Relaxed structures: Ge/Si0.59375Ge0.28125Sn0.125 on Si0.03125Ge0.96875(110)

Each layer is strained to the substrate's lattice, and an alloy is one quasirandom cell.

Bulk Si0.59375Ge0.28125Sn0.125, strained in its (110) plane (9 Ge, 19 Si and 4 Sn atoms), relaxed in r2SCAN+rVV10:
32
Lattice="7.9804 0 0 0 11.286 0 0 0 7.9349" pbc="T T T"
Sn 1.977 9.992 0.894
Ge 4.101 0.172 0.99
Si 7.873 0.154 0.994
Si 6.002 4.222 0.973
Sn 1.99 4.27 1.024
Si 4.14 5.687 1
Si 7.842 5.654 0.974
Ge 6.017 9.908 1.027
Si 4.018 1.554 2.938
Si 7.94 1.428 3.012
Si 6.005 2.873 2.979
Ge 7.828 6.916 2.99
Si 4.157 6.975 2.983
Sn 2 8.329 3.033
Si 5.999 8.453 3.003
Si 1.967 2.748 3.071
Si 1.971 4.201 4.926
Ge 4.031 5.555 4.94
Si 6.098 9.806 4.923
Sn 4.042 0.009 4.969
Si 7.907 0.018 4.97
Si 6.015 4.178 4.974
Si 7.949 5.533 4.963
Ge 1.866 9.882 5.068
Ge 1.968 2.754 6.85
Si 7.89 1.424 6.918
Si 6.001 2.875 6.941
Ge 7.965 6.986 6.918
Ge 4.006 7.05 6.926
Si 1.964 8.364 6.886
Ge 6.016 8.488 6.915
Si 4.062 1.548 6.988

A superlattice of the two layers (82 Ge, 38 Si and 8 Sn atoms), relaxed in r2SCAN:
128
Lattice="7.9804 0 0 0 11.286 0 0 0 31.8624" pbc="T T T"
Ge 0.001 0.016 0.919
Ge 5.994 4.225 0.946
Ge 3.983 5.64 0.947
Ge 5.986 9.879 0.943
Ge 3.983 0.017 0.968
Ge 1.98 4.223 0.987
Ge 0 5.641 0.998
Ge 1.988 9.855 0.968
Ge 3.988 1.39 2.992
Ge 7.978 1.403 2.95
Ge 1.998 2.812 2.98
Ge 5.977 2.817 2.956
Ge 3.988 7.049 2.958
Ge 7.977 7.07 2.979
Ge 1.998 8.477 2.983
Ge 5.977 8.478 2.958
Ge 7.977 0 4.964
Ge 1.992 4.232 4.971
Ge 5.985 4.228 4.961
Ge 3.991 5.645 4.969
Ge 7.976 5.647 4.972
Ge 1.995 9.874 4.981
Ge 5.982 9.871 4.973
Ge 3.991 11.284 4.993
Ge 3.993 1.415 6.98
Ge 7.978 1.41 6.973
Ge 1.994 2.824 6.97
Ge 5.987 2.828 6.971
Ge 3.992 7.048 6.98
Ge 7.978 7.046 6.981
Ge 1.993 8.459 6.969
Ge 5.986 8.464 6.977
Ge 0 0.005 8.985
Ge 3.993 0.005 8.976
Ge 1.995 4.229 8.968
Ge 5.987 4.223 8.984
Ge 0 5.639 8.984
Ge 3.992 5.64 8.989
Ge 1.997 9.881 8.951
Ge 5.986 9.872 8.982
Ge 1.996 8.477 10.939
Ge 0.01 1.403 11.004
Ge 3.985 1.405 10.981
Ge 1.997 2.832 10.97
Ge 5.988 2.809 10.989
Ge 0.01 7.055 10.981
Ge 3.983 7.053 10.995
Ge 5.988 8.454 10.982
Ge 1.997 9.852 12.947
Ge 1.993 4.231 12.976
Ge 5.992 4.251 12.966
Ge 3.999 5.65 13.01
Ge 7.978 5.655 12.99
Ge 5.989 9.87 12.976
Ge 3.999 11.271 12.973
Ge 7.977 11.279 13.02
Ge 4.045 1.432 14.938
Ge 1.999 2.759 14.924
Ge 2.002 8.388 14.896
Ge 7.928 1.422 15.027
Ge 5.984 2.902 14.994
Ge 4.043 7.036 15.044
Ge 7.937 7.046 15.012
Ge 5.989 8.526 15.016
Sn 1.976 10.005 16.903
Ge 4.108 0.153 17.006
Si 5.995 4.23 17.019
Sn 2 4.278 17.029
Si 7.84 5.66 16.973
Si 7.868 0.139 17.064
Si 4.147 5.689 17.05
Ge 6.015 9.902 17.076
Si 4.021 1.57 18.931
Si 6.011 2.878 19.01
Ge 7.828 6.901 19.006
Si 4.16 6.98 19.02
Sn 1.996 8.32 19.032
Si 6.006 8.444 19.037
Si 7.941 1.434 19.051
Si 1.965 2.756 19.081
Si 1.971 4.2 20.944
Si 6.101 9.811 20.942
Sn 4.042 0.013 20.961
Si 7.909 0.021 20.995
Si 6.014 4.178 21
Si 7.95 5.528 20.981
Ge 4.029 5.553 20.963
Ge 1.866 9.883 21.073
Si 7.893 1.423 22.934
Ge 1.97 2.753 22.869
Ge 7.968 6.99 22.927
Ge 4.003 7.054 22.937
Si 1.965 8.37 22.904
Ge 6.015 8.489 22.927
Si 4.061 1.541 22.994
Si 6.001 2.869 22.958
Ge 4.096 0.165 24.933
Si 7.872 0.151 24.932
Si 6.001 4.228 24.915
Si 4.14 5.691 24.938
Si 7.843 5.659 24.916
Sn 1.971 9.979 24.872
Sn 1.99 4.272 24.98
Ge 6.016 9.908 24.968
Si 7.934 1.433 26.933
Si 4.025 1.557 26.875
Si 6.006 2.883 26.914
Ge 7.819 6.915 26.934
Si 4.164 6.976 26.914
Si 5.997 8.463 26.942
Si 1.967 2.739 27.024
Sn 2.001 8.321 27.03
Sn 4.043 0.027 28.915
Si 7.91 0.028 28.877
Si 1.971 4.203 28.871
Si 6.009 4.158 28.926
Ge 4.023 5.549 28.856
Si 7.952 5.523 28.898
Si 6.097 9.808 28.867
Ge 1.866 9.915 29.049
Si 7.934 1.415 30.814
Ge 1.965 2.815 30.847
Ge 0.03 6.994 30.828
Ge 3.956 7.068 30.805
Ge 6.014 8.428 30.82
Si 5.999 2.804 30.868
Si 1.961 8.438 30.902
Si 4.015 1.526 30.97
